Relaxed crystal structures

W2P4TeSe3 (Pm), relaxed in r2SCAN+rVV10:
{"group": "Pm", "cell": {"a": 5.76, "b": 3.33, "c": 11.393, "beta": 90.07}, "sites": [["W", "1a", 0, 0, 0], ["W", "1b", 0.5083, 0.5, -0.0002], ["Te", "1a", 0.3374, 0, 0.1658], ["Se", "1b", 0.838, 0.5, 0.1457], ["Se", "1a", 0.3362, 0, 0.8569], ["Se", "1b", 0.8383, 0.5, 0.8534], ["P", "1a", 0.0007, 0, 0.4533], ["P", "1b", 0.5061, 0.5, 0.4547], ["P", "1a", 0.6705, 0, 0.562], ["P", "1b", 0.17, 0.5, 0.5589]]}

PtGa2Te2 (R-3m), relaxed in r2SCAN:
{"group": "R-3m", "cell": {"a": 4.086, "c": 25.726}, "sites": [["Pt", "3a", 0, 0, 0], ["Te", "6c", 0, 0, 0.105], ["Ga", "6c", 0, 0, 0.3771]]}

Sn2TeBr2 (R-3m), relaxed in r2SCAN+rVV10:
{"group": "R-3m", "cell": {"a": 4.389, "c": 29.721}, "sites": [["Sn", "6c", 0, 0, 0.3972], ["Te", "3a", 0, 0, 0], ["Br", "6c", 0, 0, 0.2155]]}
